Relaxed structures: P63/mmc Ti(0001) on Fm-3m K2O(111)

7 cells of Ti(0001) on 3 of K2O(111), with [1-540] along [1-21]; the film is strained by +0.0% and +0.0% in the plane and +0.1% along its normal. The learned potential PET-MAD placed the film on the substrate, for up to three pairs of terminations. DFT then relaxed up to 6 Å on each side of the interface, with the rest of the substrate held and the rest of the film rigid, and the same atoms of each slab alone.

The interface (K30O15Ti35), relaxed in r2SCAN+rVV10:
80
Lattice="0 7.7545 0 -6.7156 -3.8772 0 0 0 43.2" pbc="T T F"
K -6.714 1.284 7.071
K -2.237 1.284 7.071
K -4.475 5.161 7.071
O -4.477 2.579 8.117
O 0 2.579 8.117
O -2.238 6.456 8.117
K -4.474 -0.004 9.024
K -6.713 3.873 9.024
K -2.235 3.873 9.024
K -4.479 2.581 10.849
K -0.002 2.581 10.849
K -2.241 6.459 10.849
O -4.474 -0.002 11.763
O -6.713 3.875 11.763
O -2.236 3.875 11.763
K -4.477 -2.585 12.659
K -2.239 1.292 12.659
K 0 5.17 12.659
K -4.477 0 14.487
K 0 0 14.487
K -2.239 3.877 14.487
O -4.477 -2.585 15.401
O -2.239 1.292 15.401
O 0 5.17 15.401
K -2.239 -1.292 16.315
K -4.477 2.585 16.315
K 0 2.585 16.315
K -4.477 -2.585 18.142
K -2.239 1.292 18.142
K 0 5.17 18.142
O -2.238 -1.293 18.998
O -4.478 2.584 18.999
O 0 2.585 18.998
K -6.714 -3.875 19.915
K -4.475 0 19.915
K -2.242 3.874 19.915
K -6.714 -1.285 21.781
K -4.485 2.581 21.789
K -2.231 6.456 21.779
O -4.474 -0.003 22.522
O -0.001 0.003 22.521
O -2.24 3.875 22.521
K -2.235 1.289 23.649
K -4.476 -2.582 23.659
K -0.004 5.165 23.698
Ti -0.964 0.178 27.149
Ti -3.86 0.718 27.145
Ti -1.945 2.955 27.148
Ti -5.795 -1.486 27.188
Ti -4.802 3.481 27.186
Ti -2.884 5.736 27.188
Ti -0.017 5.161 27.27
Ti -6.088 -3.169 29.333
Ti -4.192 -0.921 29.333
Ti -2.255 1.283 29.315
Ti -3.197 4.067 29.333
Ti -5.095 1.831 29.356
Ti -0.36 3.472 29.358
Ti -1.306 6.302 29.358
Ti -5.77 -1.486 31.698
Ti -0.974 0.176 31.698
Ti -3.852 0.73 31.698
Ti -1.933 2.946 31.698
Ti -4.811 3.499 31.698
Ti -0.014 5.161 31.698
Ti -2.892 5.715 31.698
Ti -6.091 -3.148 34.057
Ti -4.173 -0.932 34.057
Ti -2.254 1.283 34.057
Ti -5.132 1.837 34.057
Ti -0.335 3.499 34.057
Ti -3.213 4.053 34.057
Ti -1.294 6.268 34.057
Ti -5.782 -1.486 36.227
Ti -0.985 0.176 36.227
Ti -3.863 0.73 36.227
Ti -1.944 2.945 36.227
Ti -4.822 3.499 36.227
Ti -0.025 5.161 36.227
Ti -2.904 5.715 36.227

The strained slab of P63/mmc Ti(0001) alone (Ti35), relaxed in r2SCAN+rVV10:
35
Lattice="0 7.7545 0 -6.7156 -3.8772 0 0 0 22.4" pbc="T T F"
Ti -5.767 -1.49 6.689
Ti -0.969 0.172 6.689
Ti -3.848 0.726 6.688
Ti -1.929 2.942 6.688
Ti -4.807 3.496 6.688
Ti -0.01 5.157 6.69
Ti -2.889 5.711 6.689
Ti -6.085 -3.151 8.841
Ti -4.167 -0.934 8.84
Ti -2.248 1.281 8.84
Ti -5.125 1.835 8.841
Ti -0.329 3.496 8.841
Ti -3.207 4.05 8.841
Ti -1.289 6.266 8.841
Ti -5.763 -1.492 11.202
Ti -0.966 0.17 11.202
Ti -3.844 0.724 11.202
Ti -1.925 2.94 11.202
Ti -4.803 3.494 11.202
Ti -0.007 5.155 11.202
Ti -2.885 5.709 11.202
Ti -6.084 -3.154 13.561
Ti -4.165 -0.938 13.561
Ti -2.246 1.277 13.561
Ti -5.124 1.831 13.561
Ti -0.328 3.493 13.561
Ti -3.206 4.047 13.561
Ti -1.287 6.262 13.561
Ti -5.774 -1.492 15.731
Ti -0.977 0.17 15.731
Ti -3.855 0.724 15.731
Ti -1.937 2.939 15.731
Ti -4.815 3.493 15.731
Ti -0.018 5.155 15.731
Ti -2.896 5.709 15.731
